Relaxed structures: P63/mmc ScAl3C3(10-14) on P42/mnm SnO2(110)

1 cell of ScAl3C3(10-14) on 3 of SnO2(110), with [1-210] along [001]; the film is strained by −0.8% and −4.1% in the plane and +1.2% along its normal. The learned potential PET-MAD placed the film on the substrate, for up to three pairs of terminations. DFT then relaxed up to 6 Å on each side of the interface, with the rest of the substrate held and the rest of the film rigid, and the same atoms of each slab alone.

The interface (60 Al, 60 C, 72 O, 20 Sc and 36 Sn atoms), relaxed in r2SCAN+rVV10:
248
Lattice="3.2048 0 0 0 20.1608 0 0 0 60.48" pbc="T T F"
O 3.204 0 7.636
O 3.204 6.721 7.636
O 3.204 13.441 7.636
O 1.602 2.111 8.809
O 1.602 4.6 8.807
Sn 1.602 6.716 8.802
O 1.602 8.831 8.809
O 1.602 11.32 8.807
Sn 1.602 13.437 8.802
O 1.602 15.552 8.809
O 1.602 18.04 8.807
Sn 1.602 20.157 8.802
Sn 3.204 3.356 9.072
Sn 3.204 10.076 9.072
Sn 3.204 16.796 9.072
O 0.001 6.716 10.249
O 0.001 13.437 10.249
O 0.001 20.157 10.249
O 3.204 3.359 11.065
O 3.204 10.08 11.065
O 3.204 16.8 11.065
O 1.603 1.313 12.343
O 1.602 5.403 12.344
Sn 0 6.718 12.296
O 1.603 8.033 12.343
O 1.602 12.123 12.344
Sn 0 13.438 12.296
O 1.603 14.753 12.343
O 1.602 18.843 12.344
Sn 0 20.158 12.296
Sn 1.602 3.358 12.385
Sn 1.602 10.078 12.385
Sn 1.602 16.798 12.385
O 0 3.36 13.642
O 0 10.08 13.642
O 0 16.801 13.642
O 0 0 14.39
O 0 6.72 14.39
O 0 13.441 14.39
Sn 1.602 0 15.696
O 1.602 2.054 15.696
Sn 0 3.36 15.696
O 1.602 4.666 15.696
Sn 1.602 6.72 15.696
O 1.602 8.774 15.696
Sn 0 10.08 15.696
O 1.602 11.386 15.696
Sn 1.602 13.441 15.696
O 1.602 15.495 15.696
Sn 0 16.801 15.696
O 1.602 18.107 15.696
O 0 0 17.002
O 0 6.72 17.002
O 0 13.441 17.002
O 0 3.36 17.75
O 0 10.08 17.75
O 0 16.801 17.75
Sn 0 0 19.056
O 1.602 1.306 19.056
Sn 1.602 3.36 19.056
O 1.602 5.414 19.056
Sn 0 6.72 19.056
O 1.602 8.026 19.056
Sn 1.602 10.08 19.056
O 1.602 12.134 19.056
Sn 0 13.441 19.056
O 1.602 14.747 19.056
Sn 1.602 16.801 19.056
O 1.602 18.855 19.056
O 0 3.36 20.362
O 0 10.08 20.362
O 0 16.801 20.362
O 0 0 21.11
O 0 6.72 21.11
O 0 13.441 21.11
O 1.639 15.442 22.216
Sn 0.044 16.707 22.282
O 1.604 4.702 22.406
Sn 1.594 6.736 22.401
Sn 3.176 10.087 22.412
O 1.575 11.395 22.414
Sn 1.598 13.414 22.38
Sn 1.634 0.051 22.515
O 1.613 2.1 22.509
Sn 0.005 3.414 22.453
O 1.575 8.792 22.468
O 1.654 18.021 22.789
O 3.184 6.741 23.745
O 3.19 13.492 23.75
O 0.054 20.154 23.851
O 0.093 16.273 24.222
O 3.107 10.253 24.476
O 0.004 3.664 24.553
Sn 1.735 17.097 25.117
O 1.648 1.553 25.572
Sn 3.144 6.86 25.778
O 1.525 8.151 25.832
Sn 1.471 10.209 25.794
Sn 3.158 13.603 25.781
Sn 1.606 3.571 25.896
O 1.832 19.007 25.928
Sn 0.064 0.435 26.04
O 1.546 12.298 26.019
O 1.556 5.596 26.152
O 1.558 15.031 26.196
O 0.274 17.181 26.492
O 3.038 10.078 27.086
O 0.008 3.238 27.215
Al 2.594 18.387 27.585
Al 0.91 15.891 27.875
C 2.989 0.019 28.223
C 2.448 16.797 28.644
Al 2.831 9.759 28.857
Sc 2.892 2.747 29.276
C 0.997 14.213 29.3
Sc 2.701 12.51 29.4
Al 1.312 0.125 29.462
C 1.2 10.813 29.532
Al 2.593 15.265 29.795
C 2.799 8.097 29.905
C 2.792 4.638 30.249
Al 2.755 17.85 30.214
C 1.236 1.837 30.699
Al 1.198 8.842 30.718
C 1.16 18.705 30.814
Al 2.788 6.505 31.064
Al 1.141 11.373 31.46
Sc 1.196 4.217 31.721
C 2.744 15.986 31.684
C 2.731 12.567 31.77
Sc 1.091 14.201 31.785
Al 2.807 1.858 32.009
Al 1.151 17.104 32.099
Al 1.175 19.84 32.35
C 1.177 6.383 32.456
C 1.153 9.7 32.495
C 2.777 0.228 33.231
C 2.773 3.46 33.302
Al 2.756 10.168 33.398
Al 1.157 8.05 33.581
Al 2.747 13.005 33.761
C 1.157 17.587 34.018
Sc 2.759 5.8 34.078
C 1.157 14.178 34.146
Sc 2.759 15.88 34.079
Al 2.76 18.729 34.424
Al 1.157 3.492 34.528
Al 2.759 1.285 34.853
C 2.759 8.076 34.86
C 2.76 11.387 34.881
C 1.157 1.856 35.687
C 1.156 5.163 35.707
Al 1.157 11.957 35.716
Al 2.759 9.747 36.039
Al 1.156 14.672 36.145
C 2.759 19.224 36.425
Sc 1.157 7.437 36.486
Sc 1.157 17.518 36.487
C 2.759 15.815 36.553
Al 1.157 0.206 36.831
Al 2.759 5.13 36.935
Al 1.157 2.922 37.26
C 1.157 9.714 37.267
C 1.157 13.025 37.288
C 2.759 3.494 38.094
C 2.759 6.801 38.114
Al 2.76 13.595 38.124
Al 1.157 11.384 38.446
Al 2.759 16.309 38.552
C 1.157 0.701 38.832
Sc 2.759 9.075 38.893
Sc 2.759 19.155 38.894
C 1.157 17.453 38.961
Al 2.76 1.843 39.238
Al 1.157 6.768 39.343
Al 2.759 4.56 39.667
C 2.759 11.351 39.675
C 2.76 14.662 39.695
C 1.157 5.131 40.501
C 1.156 8.438 40.522
Al 1.157 15.232 40.531
Al 2.759 13.022 40.853
Al 1.156 17.947 40.96
C 2.759 2.338 41.24
Sc 1.157 0.632 41.301
Sc 1.157 10.712 41.3
C 2.759 19.09 41.368
Al 1.157 3.481 41.645
Al 2.759 8.405 41.75
Al 1.157 6.197 42.074
C 1.157 12.989 42.082
C 1.157 16.3 42.103
C 2.759 6.769 42.908
C 2.759 10.076 42.929
Al 2.76 16.87 42.938
Al 1.157 14.659 43.261
Al 2.759 19.584 43.367
C 1.157 3.976 43.647
Sc 2.759 2.269 43.708
Sc 2.759 12.35 43.707
C 1.157 0.567 43.775
Al 2.76 5.118 44.053
Al 1.157 10.043 44.157
Al 2.759 7.835 44.481
C 2.759 14.626 44.489
C 2.76 17.937 44.51
C 1.157 8.406 45.315
C 1.156 11.714 45.336
Al 1.157 18.507 45.345
Al 2.759 16.297 45.668
Al 1.156 1.061 45.774
Sc 1.157 3.907 46.116
C 2.759 5.613 46.054
Sc 1.157 13.988 46.115
C 2.759 2.204 46.182
Al 1.157 6.756 46.46
Al 2.759 11.68 46.564
C 1.157 16.282 46.845
Al 1.156 9.52 46.86
C 1.156 19.592 46.93
C 2.758 10.047 47.71
Al 2.759 0.02 47.791
C 2.758 13.306 47.827
Al 1.157 17.924 48.009
Al 2.757 2.692 48.183
C 1.155 3.887 48.446
Sc 2.759 5.547 48.426
C 1.156 7.226 48.491
Sc 2.759 15.591 48.485
Al 2.76 8.424 48.856
Al 2.758 11.325 49.201
Al 1.157 13.391 49.243
C 2.76 17.944 49.269
C 2.757 1.127 49.372
C 1.156 15.253 50.007
C 1.155 11.654 50.164
Al 1.155 1.449 50.388
Al 1.157 4.295 50.367
Al 2.76 19.563 50.482
Sc 1.158 17.252 50.707
Sc 1.156 7.109 50.896
C 2.76 8.743 50.897
C 2.759 5.298 50.987
Al 1.156 9.94 50.982
C 1.158 19.675 51.528
C 1.155 2.703 51.981
Al 2.758 3.698 52.215
Al 1.154 0.845 52.933

The strained slab of P63/mmc ScAl3C3(10-14) alone (60 Al, 60 C and 20 Sc atoms), relaxed in r2SCAN+rVV10:
140
Lattice="3.2048 0 0 0 20.1608 0 0 0 40.32" pbc="T T F"
Al 2.788 18.939 7.315
Al 1.185 16.082 8.025
C 2.788 17.079 8.293
C 2.788 0.102 8.726
Al 2.788 9.824 9.226
C 1.185 11.025 9.339
C 1.185 14.476 9.265
Sc 2.788 12.67 9.358
Sc 2.788 2.528 9.534
Al 1.185 0.22 9.769
Al 2.788 15.487 9.871
Al 2.788 18.367 9.859
C 2.788 8.126 10.076
C 2.788 4.551 10.241
C 1.185 18.656 10.889
C 1.185 1.882 10.951
Al 2.788 6.412 11.041
Al 1.186 8.49 11.026
Al 1.185 11.35 11.382
Sc 1.186 4.186 11.771
C 2.788 12.534 11.77
Sc 1.185 14.21 11.835
C 2.788 15.881 11.801
Al 1.186 17.067 12.052
Al 2.788 1.841 12.216
C 1.185 6.453 12.437
C 1.186 9.729 12.537
Al 1.186 19.707 12.497
C 2.788 0.195 13.32
C 2.788 3.49 13.393
Al 2.788 10.266 13.388
Al 1.186 8.093 13.68
Al 2.788 13.013 13.807
Sc 2.788 5.798 14.136
Sc 2.788 15.878 14.137
C 1.186 17.585 14.076
C 1.185 14.176 14.204
Al 2.789 18.727 14.482
Al 1.185 3.491 14.586
Al 2.788 1.283 14.911
C 2.788 8.074 14.918
C 2.788 11.386 14.939
C 1.186 1.854 15.745
C 1.185 5.162 15.765
Al 1.186 11.956 15.774
Al 2.788 9.745 16.097
Al 1.185 14.67 16.203
Sc 1.186 7.436 16.544
Sc 1.186 17.516 16.545
C 2.788 19.222 16.483
C 2.788 15.813 16.611
Al 1.186 0.204 16.889
Al 2.788 5.128 16.994
Al 1.186 2.921 17.318
C 1.185 9.712 17.325
C 1.186 13.023 17.346
C 2.788 3.492 18.152
C 2.788 6.799 18.173
Al 2.788 13.593 18.182
Al 1.186 11.382 18.504
Al 2.788 16.308 18.61
C 1.186 0.699 18.89
Sc 2.788 9.073 18.951
C 1.185 17.451 19.019
Sc 2.788 19.153 18.952
Al 2.789 1.842 19.296
Al 1.185 6.766 19.401
Al 2.788 4.558 19.725
C 2.788 11.349 19.733
C 2.788 14.661 19.753
C 1.186 5.129 20.559
C 1.185 8.437 20.58
Al 1.186 15.231 20.589
Al 2.788 13.02 20.911
Al 1.185 17.945 21.018
C 2.788 2.337 21.298
Sc 1.186 0.63 21.359
Sc 1.186 10.711 21.358
C 2.788 19.088 21.426
Al 1.186 3.479 21.703
Al 2.788 8.403 21.808
Al 1.186 6.196 22.132
C 1.185 12.987 22.14
C 1.186 16.298 22.161
C 2.788 6.767 22.966
C 2.788 10.074 22.987
Al 2.788 16.868 22.996
Al 1.186 14.658 23.319
Al 2.788 19.582 23.425
C 1.186 3.974 23.705
C 1.185 0.565 23.833
Sc 2.788 2.268 23.766
Sc 2.788 12.348 23.765
Al 2.789 5.117 24.111
Al 1.185 10.041 24.215
Al 2.788 7.833 24.54
C 2.788 14.624 24.547
C 2.788 17.936 24.568
C 1.186 8.404 25.373
C 1.185 11.712 25.394
Al 1.186 18.506 25.403
Al 2.788 16.295 25.726
Al 1.185 1.059 25.832
C 2.788 5.612 26.112
C 2.788 2.202 26.24
Sc 1.186 3.905 26.174
Sc 1.186 13.986 26.173
Al 1.186 6.754 26.518
Al 2.788 11.678 26.622
Al 1.185 9.518 26.918
C 1.185 16.28 26.903
C 1.185 19.59 26.988
Al 2.788 0.018 27.849
C 2.787 10.046 27.768
C 2.787 13.304 27.885
Al 1.185 17.922 28.067
Al 2.786 2.69 28.241
C 1.184 3.885 28.505
Sc 2.788 5.545 28.484
C 1.185 7.224 28.549
Sc 2.788 15.589 28.543
Al 2.789 8.422 28.914
Al 2.787 11.323 29.259
Al 1.186 13.389 29.301
C 2.789 17.943 29.327
C 2.786 1.125 29.43
C 1.185 15.251 30.065
C 1.184 11.652 30.222
Al 1.184 1.447 30.446
Al 1.185 4.293 30.425
Al 2.789 19.561 30.54
Sc 1.187 17.25 30.765
C 2.788 5.296 31.045
Sc 1.185 7.107 30.954
C 2.789 8.741 30.955
Al 1.185 9.938 31.04
C 1.187 19.673 31.586
C 1.184 2.701 32.039
Al 2.787 3.696 32.273
Al 1.183 0.843 32.991
